Relaxed crystal structures

Y7Mg3Ge8 (P21), relaxed in r2SCAN:
{"group": "P2_1", "cell": {"a": 7.758, "b": 7.119, "c": 14.504, "beta": 89.98}, "sites": [["Y", "2a", 0.0658, 0, 0.1516], ["Y", "2a", 0.0667, 0.9982, 0.8478], ["Y", "2a", 0.0717, 0.3178, 0.6255], ["Y", "2a", 0.0731, 0.3191, 0.3749], ["Y", "2a", 0.4313, 0.6584, 0.8804], ["Y", "2a", 0.4328, 0.9768, 0.3431], ["Y", "2a", 0.4345, 0.9801, 0.6583], ["Mg", "2a", 0.2335, 0.3305, 0.0013], ["Mg", "2a", 0.2738, 0.6508, 0.5008], ["Mg", "2a", 0.4269, 0.6661, 0.1253], ["Ge", "2a", 0.1122, 0.7038, 0.0002], ["Ge", "2a", 0.1629, 0.0113, 0.5003], ["Ge", "2a", 0.2178, 0.6578, 0.7161], ["Ge", "2a", 0.2183, 0.6573, 0.2826], ["Ge", "2a", 0.2846, 0.3249, 0.2111], ["Ge", "2a", 0.2856, 0.3184, 0.7902], ["Ge", "2a", 0.3432, 0.9623, -0.0002], ["Ge", "2a", 0.3868, 0.275, 0.4998]]}

Y2MgGe2 (P4/mbm), relaxed in r2SCAN:
{"group": "P4/mbm", "cell": {"a": 7.264, "c": 4.242}, "sites": [["Y", "4g", 0.1781, 0.6781, 0], ["Mg", "2b", 0, 0, 0.5], ["Ge", "4h", 0.3775, 0.8775, 0.5]]}

LiYGe (P-62m), relaxed in PBEsol:
{"group": "P-62m", "cell": {"a": 6.983, "c": 4.216}, "sites": [["Li", "3f", 0.2326, 0, 0], ["Y", "3g", 0.5744, 0, 0.5], ["Ge", "1b", 0, 0, 0.5], ["Ge", "2c", "1/3", "2/3", 0]]}

Y2MgGe2 (P4/mbm), relaxed in PBEsol:
{"group": "P4/mbm", "cell": {"a": 7.197, "c": 4.198}, "sites": [["Y", "4g", 0.1771, 0.6771, 0], ["Mg", "2b", 0, 0, 0.5], ["Ge", "4h", 0.3766, 0.8766, 0.5]]}

Y2CdGe2 (P4/mbm), relaxed in r2SCAN:
{"group": "P4/mbm", "cell": {"a": 7.296, "c": 4.198}, "sites": [["Y", "4g", 0.1789, 0.6789, 0], ["Cd", "2b", 0, 0, 0.5], ["Ge", "4h", 0.379, 0.879, 0.5]]}

Y4MgCdGe4 (P4/mbm), relaxed in r2SCAN:
{"group": "P4/mbm", "cell": {"a": 7.281, "c": 8.44}, "sites": [["Y", "8k", 0.1783, 0.6783, 0.2518], ["Mg", "2a", 0, 0, 0], ["Cd", "2b", 0, 0, 0.5], ["Ge", "4g", 0.3771, 0.8771, 0], ["Ge", "4h", 0.3792, 0.8792, 0.5]]}

CaAl2Ge2 (P-3m1), relaxed in r2SCAN:
{"group": "P-3m1", "cell": {"a": 4.17, "c": 7.149}, "sites": [["Ca", "1a", 0, 0, 0], ["Al", "2d", "1/3", "2/3", 0.3722], ["Ge", "2d", "1/3", "2/3", 0.7386]]}

YNiGe3 (Cmmm), relaxed in r2SCAN:
{"group": "Cmmm", "cell": {"a": 4.073, "b": 21.48, "c": 4.082}, "sites": [["Y", "4i", 0, 0.1685, 0], ["Ni", "4j", 0, 0.39, 0.5], ["Ge", "4i", 0, 0.4428, 0], ["Ge", "4j", 0, 0.0574, 0.5], ["Ge", "4j", 0, 0.2837, 0.5]]}
